Relaxed surfaces of CaNi7O12 (Im-3)

Miller indices refer to the conventional cell with roughly a = 7.2 Å. A slab's termination, or an adsorbate's site, needn't be the most stable one. Unless it was free, the lattice is the bulk crystal's, which may come from another functional.

A (111) slab (5 Ca, 35 Ni and 60 O atoms, net moment 35.8 μB), relaxed in r2SCAN with the first 46 atoms held:
100
Lattice="10.0624 0 0 5.0312 8.7143 0 0 0 26.833" pbc="T T F"
O 9.163 4.515 11.107
O 11.633 5.678 11.107
O 9.391 7.236 11.107
O 3.461 0.959 11.618
O 7.501 2.517 11.618
O 4.132 5.238 11.618
Ni 0 0 12.097
Ni 5.031 0 12.097
Ni 2.516 4.357 12.097
Ni 7.547 4.357 12.097
O 10.962 3.477 12.576
O 7.592 6.197 12.576
O 11.633 7.755 12.576
Ni 2.516 1.452 13.124
O 5.702 1.479 13.087
Ni 7.547 1.452 13.124
O 3.461 3.036 13.087
O 5.931 4.199 13.087
Ni 5.031 5.81 13.124
Ca 10.062 5.81 13.124
O 9.391 1.426 13.161
O 14.194 7.42 13.161
O 6.602 8.583 13.161
O 8.492 3.864 13.672
O 12.532 5.422 13.672
O 9.163 8.142 13.672
Ni 5.031 2.905 14.151
Ni 10.062 2.905 14.151
Ni 7.547 7.262 14.151
Ni 12.578 7.262 14.151
O 7.592 0.388 14.63
O 1.571 1.945 14.63
O 5.931 6.381 14.63
O 10.734 4.383 15.141
O 8.492 5.941 15.141
O 10.962 7.104 15.141
Ca 0 0 15.178
Ni 5.031 0 15.178
O 4.132 1.61 15.215
O 6.602 2.773 15.215
O 4.36 4.331 15.215
Ni 2.516 4.357 15.178
Ni 7.547 4.357 15.178
O 9.163 2.333 15.726
O 13.523 6.769 15.726
O 7.501 8.327 15.726
O 12.365 5.64 7.883
O 7.599 0.306 8.541
Ni 12.262 7.278 8.452
O 10.457 7.108 8.79
O 4.013 1.564 9.058
O 4.359 4.459 9.138
Ca 9.937 0.128 9.152
O 10.722 4.226 9.246
Ni 12.553 4.469 9.196
O 9.037 2.243 9.514
O 7.61 8.311 9.466
Ni 9.546 8.612 9.494
O 13.666 6.937 9.617
Ni 10.036 5.734 10.036
Ni 2.523 1.411 10.069
Ni 7.571 1.385 10.058
Ni 5.029 5.787 10.112
O 5.892 0.613 10.481
O 2.661 3.238 10.528
O 6.636 4.949 10.479
O 0.847 1.292 10.879
Ca 5.018 2.94 10.925
Ni 10.025 2.925 10.93
O 5.72 7.351 10.902
Ni 7.529 7.23 11.032
O 8.447 0.143 11.204
Ni 12.637 7.26 11.158
Ni 2.56 1.415 16.178
Ni 7.566 1.404 16.192
Ni 10.043 5.739 16.241
Ni 4.97 5.799 16.222
O 2.617 3.239 16.601
O 5.897 0.703 16.713
O 6.593 4.954 16.714
Ni 7.408 6.776 16.727
Ni 10.133 2.963 17.148
O 9.145 4.416 17.11
O 11.673 5.62 17.109
O 0.966 1.34 17.165
Ca 4.926 2.998 17.196
O 5.717 7.235 17.23
Ni 12.558 7.217 17.239
O 8.484 0.124 17.307
O 9.168 6.887 17.413
O 4.018 5.364 17.821
O 3.517 0.883 17.865
Ni 9.989 8.437 18.023
Ni 0.055 0.01 18.194
Ni 12.544 4.375 18.151
O 11.482 7.679 18.601
O 11.078 3.359 18.701
Ni 2.18 1.827 18.854
O 3.424 3.122 19.07
O 1.168 0.489 19.49

A (110) slab with N added as an adsorbate (2 Ca, 1 N, 14 Ni and 24 O atoms, net moment 13.8 μB), relaxed in r2SCAN with the first 20 atoms held:
41
Lattice="6.1619 0 0 -2.054 5.8095 0 0 0 24.4111" pbc="T T F"
O -0.054 2.706 6.418
O 1.539 4.958 6.418
O 2.695 2.452 6.94
O 5.692 0.332 7.118
Ni 4.199 1.388 7.174
Ni 1.051 1.509 7.223
Ni 3.035 4.316 7.223
Ni 0.066 4.31 7.26
O 1.984 0.139 8.137
O 4.638 3.893 8.137
O 0.554 2.351 8.859
O 2.076 4.503 8.859
O 4.145 1.426 9.049
Ca 0 0 9.721
Ni 3.081 0 9.721
Ni -1.027 2.905 9.721
Ni 2.054 2.905 9.721
O -0.037 4.383 10.392
O 2.017 1.294 10.62
O 3.56 3.477 10.62
O -0.549 1.953 11.327
O 2.084 5.677 11.327
O -1.541 5.446 12.12
Ni 4.085 1.469 12.223
Ni -0.035 4.382 12.233
Ni 1.002 1.446 12.299
Ni 3.078 4.383 12.299
O 1.47 3.318 12.55
O 2.598 0.857 13.183
O 4.166 3.074 13.183
O 0.142 1.542 14.071
O 2.702 5.162 14.071
Ca 2.206 2.797 14.699
Ni 3.22 0.046 14.842
Ni 5.138 2.758 14.842
Ni -1.989 5.763 14.891
O 3.931 1.577 15.523
O 0.419 4.061 15.501
O 1.574 0.239 15.928
O 4.407 4.246 15.928
N -0.476 4.694 16.427

A (110) slab with N added as an adsorbate (2 Ca, 1 N, 14 Ni and 24 O atoms, net moment 11.3 μB), relaxed in r2SCAN with the first 20 atoms held:
41
Lattice="6.1619 0 0 -2.054 5.8095 0 0 0 24.4111" pbc="T T F"
O 1.631 0.551 6.293
O 4.132 4.088 6.293
O 4.047 1.496 6.497
Ni -1.937 5.726 7.13
Ni 3.085 0.06 7.22
Ca 2.172 2.821 7.156
Ni 5.08 2.881 7.22
O 0.098 4.288 7.782
O 0.107 1.605 7.974
O 2.631 5.174 7.974
O 2.599 0.96 8.79
O 4.069 3.04 8.79
O 1.506 3.292 9.629
Ni 1.027 1.452 9.675
Ni 4.108 1.452 9.675
Ni 0 4.357 9.675
Ni 3.081 4.357 9.675
O -1.506 5.422 9.721
O -0.548 1.945 10.62
O 2.091 5.678 10.62
O 1.947 1.341 11.324
O 3.493 3.527 11.324
O -0.013 4.366 11.552
Ni 3.106 0.073 12.179
Ni 2.025 2.925 12.228
Ni 5.074 2.856 12.179
Ca -2.023 5.788 12.202
O 4.287 1.326 12.927
O 0.595 2.411 13.318
O 2.033 4.445 13.318
O 2.025 0.136 13.742
O 4.655 3.855 13.742
Ni 0.252 4.179 13.871
Ni 4.294 1.321 14.742
Ni 1.205 1.376 14.893
Ni 3.212 4.215 14.893
O 5.732 0.304 15.015
O 2.883 2.318 15.108
N 0.589 3.941 15.754
O 0.372 2.756 16.133
O 1.634 4.54 16.133

A (110) slab (2 Ca, 14 Ni and 24 O atoms, net moment 13.1 μB), relaxed in r2SCAN with the first 20 atoms held:
40
Lattice="6.1619 0 0 -2.054 5.8095 0 0 0 24.4111" pbc="T T F"
O -0.054 2.706 6.418
O 1.539 4.958 6.418
O 2.695 2.452 6.94
O 5.692 0.332 7.118
Ni 4.199 1.388 7.174
Ni 1.051 1.509 7.223
Ni 3.035 4.316 7.223
Ni 0.066 4.31 7.26
O 1.984 0.139 8.137
O 4.638 3.893 8.137
O 0.554 2.351 8.859
O 2.076 4.503 8.859
O 4.145 1.426 9.049
Ca 0 0 9.721
Ni 3.081 0 9.721
Ni -1.027 2.905 9.721
Ni 2.054 2.905 9.721
O -0.037 4.383 10.392
O 2.017 1.294 10.62
O 3.56 3.477 10.62
O -0.526 1.911 11.276
O 2.131 5.668 11.276
Ni 1.03 1.444 12.243
Ni 4.11 1.451 12.162
O 1.528 3.277 12.186
Ni 3.09 4.357 12.243
Ni 0.044 4.326 12.264
O -1.469 5.396 12.367
O 2.618 0.949 13.085
O 4.086 3.025 13.085
O 0.105 1.607 13.928
O 2.628 5.175 13.928
O 0.223 4.199 14.145
Ni 3.103 0.043 14.668
Ca 2.196 2.804 14.745
Ni 5.102 2.87 14.668
Ni -1.932 5.723 14.714
O 4.034 1.505 15.392
O 1.631 0.526 15.554
O 4.155 4.097 15.554

A (110) slab with CO2H added as an adsorbate (1 C, 2 Ca, 1 H, 14 Ni and 26 O atoms, net moment 13.6 μB), relaxed in r2SCAN with the first 20 atoms held:
44
Lattice="6.1619 0 0 -2.054 5.8095 0 0 0 24.4111" pbc="T T F"
O -0.054 2.706 6.418
O 1.539 4.958 6.418
O 2.695 2.452 6.94
O 5.692 0.332 7.118
Ni 4.199 1.388 7.174
Ni 1.051 1.509 7.223
Ni 3.035 4.316 7.223
Ni 0.066 4.31 7.26
O 1.984 0.139 8.137
O 4.638 3.893 8.137
O 0.554 2.351 8.859
O 2.076 4.503 8.859
O 4.145 1.426 9.049
Ca 0 0 9.721
Ni 3.081 0 9.721
Ni -1.027 2.905 9.721
Ni 2.054 2.905 9.721
O -0.037 4.383 10.392
O 2.017 1.294 10.62
O 3.56 3.477 10.62
O 2.202 5.684 11.198
O -0.574 2.068 11.403
O -1.589 5.373 12.082
Ni 0.992 1.401 12.238
Ni 4.046 1.401 12.162
Ni 3.036 4.315 12.293
Ni -0.066 4.365 12.254
O 1.454 3.293 12.433
O 2.585 0.651 12.965
O 3.862 2.87 13.254
O 0.138 1.477 13.905
O -0.23 4.354 14.118
O 2.649 5.02 14.096
Ni 3.09 0.002 14.7
Ni 5.049 2.729 14.678
Ca 2.008 2.726 14.814
Ni -1.888 5.702 14.844
O 4 1.405 15.437
O 1.649 0.548 15.674
O 4.151 4.183 16.169
O -0.105 3.073 16.463
C -0.954 3.902 16.86
O -0.78 4.468 18.039
H -1.443 5.167 18.13

A (110) slab with CO2H added as an adsorbate (1 C, 2 Ca, 1 H, 14 Ni and 26 O atoms, net moment 13.5 μB), relaxed in r2SCAN with the first 20 atoms held:
44
Lattice="6.1619 0 0 -2.054 5.8095 0 0 0 24.4111" pbc="T T F"
O 1.631 0.551 6.293
O 4.132 4.088 6.293
O 4.047 1.496 6.497
Ni -1.937 5.726 7.13
Ni 3.085 0.06 7.22
Ca 2.172 2.821 7.156
Ni 5.08 2.881 7.22
O 0.098 4.288 7.782
O 0.107 1.605 7.974
O 2.631 5.174 7.974
O 2.599 0.96 8.79
O 4.069 3.04 8.79
O 1.506 3.292 9.629
Ni 1.027 1.452 9.675
Ni 4.108 1.452 9.675
Ni 0 4.357 9.675
Ni 3.081 4.357 9.675
O -1.506 5.422 9.721
O -0.548 1.945 10.62
O 2.091 5.678 10.62
O 2.121 1.35 11.25
O 3.529 3.605 11.363
O -0.037 4.394 11.508
Ca 0.02 0.048 12.159
Ni 3.079 0.031 12.24
Ni -1.027 2.934 12.171
Ni 2.005 2.929 12.174
O 4.235 1.439 12.897
O 0.538 2.24 13
O 1.859 4.436 13.22
O 4.653 4.034 13.633
O 2.113 0.209 13.907
Ni -0.039 4.319 14.648
Ni 4.324 1.598 14.725
Ni 3.072 4.353 14.691
O 5.659 0.347 14.835
Ni 1.055 1.506 14.759
O 2.767 2.548 14.946
O -0.299 2.682 15.428
O 1.383 4.752 15.872
O 1.83 0.29 16.632
C 0.958 5.763 16.579
H 4.826 0.302 17.038
O 3.943 0.659 17.229

A (110) slab with CO2H added as an adsorbate (1 C, 2 Ca, 1 H, 14 Ni and 26 O atoms, net moment 13.1 μB), relaxed in r2SCAN with the first 20 atoms held:
44
Lattice="6.1619 0 0 -2.054 5.8095 0 0 0 24.4111" pbc="T T F"
O 1.631 0.551 6.293
O 4.132 4.088 6.293
O 4.047 1.496 6.497
Ni -1.937 5.726 7.13
Ni 3.085 0.06 7.22
Ca 2.172 2.821 7.156
Ni 5.08 2.881 7.22
O 0.098 4.288 7.782
O 0.107 1.605 7.974
O 2.631 5.174 7.974
O 2.599 0.96 8.79
O 4.069 3.04 8.79
O 1.506 3.292 9.629
Ni 1.027 1.452 9.675
Ni 4.108 1.452 9.675
Ni 0 4.357 9.675
Ni 3.081 4.357 9.675
O -1.506 5.422 9.721
O -0.548 1.945 10.62
O 2.091 5.678 10.62
O 3.538 3.288 11.216
O 1.906 1.229 11.405
O -0.099 4.402 11.514
Ni 2.039 2.876 12.192
Ni 5.115 2.896 12.18
Ni 1.031 5.796 12.194
Ca 4.109 5.787 12.161
O 4.327 1.332 12.858
O 2.179 4.545 12.901
O 0.518 2.471 13.143
O 4.606 3.96 13.698
O 2.19 0.061 13.892
O 2.64 2.449 14.424
Ni 0.021 4.108 14.619
Ni 2.992 4.259 14.61
Ni 0.999 1.376 14.714
Ni 4.11 1.363 14.682
O 5.56 0.211 14.778
O -0.276 2.527 15.426
O 1.508 4.414 15.541
O 1.524 0.692 16.455
O 3.742 1.227 16.536
C 2.637 0.869 17.015
H 2.65 0.674 18.097

A (110) slab with CO2H added as an adsorbate (1 C, 2 Ca, 1 H, 14 Ni and 26 O atoms, net moment 13.5 μB), relaxed in r2SCAN with the first 20 atoms held:
44
Lattice="6.1619 0 0 -2.054 5.8095 0 0 0 24.4111" pbc="T T F"
O 1.631 0.551 6.293
O 4.132 4.088 6.293
O 4.047 1.496 6.497
Ni -1.937 5.726 7.13
Ni 3.085 0.06 7.22
Ca 2.172 2.821 7.156
Ni 5.08 2.881 7.22
O 0.098 4.288 7.782
O 0.107 1.605 7.974
O 2.631 5.174 7.974
O 2.599 0.96 8.79
O 4.069 3.04 8.79
O 1.506 3.292 9.629
Ni 1.027 1.452 9.675
Ni 4.108 1.452 9.675
Ni 0 4.357 9.675
Ni 3.081 4.357 9.675
O -1.506 5.422 9.721
O -0.548 1.945 10.62
O 2.091 5.678 10.62
O 3.521 3.307 11.209
O 1.878 1.248 11.404
O -0.053 4.389 11.508
Ca 6.149 0.007 12.185
Ni 2 2.918 12.168
Ni 5.099 2.896 12.178
Ni 1.012 5.789 12.213
O 4.214 1.352 12.887
O 2.165 4.55 12.965
O 0.531 2.532 13.214
O 4.521 3.961 13.641
O 2.103 0.011 13.824
Ni -0.15 4.114 14.618
Ni 4.279 1.491 14.722
Ni 3.002 4.254 14.673
Ni 1.036 1.386 14.788
O 5.593 0.227 14.854
O 2.744 2.453 14.897
O -0.487 2.543 15.508
O 1.365 4.514 15.769
O 1.782 0.004 16.502
C 0.925 5.515 16.481
H 4.771 0.131 16.94
O 3.867 0.412 17.169
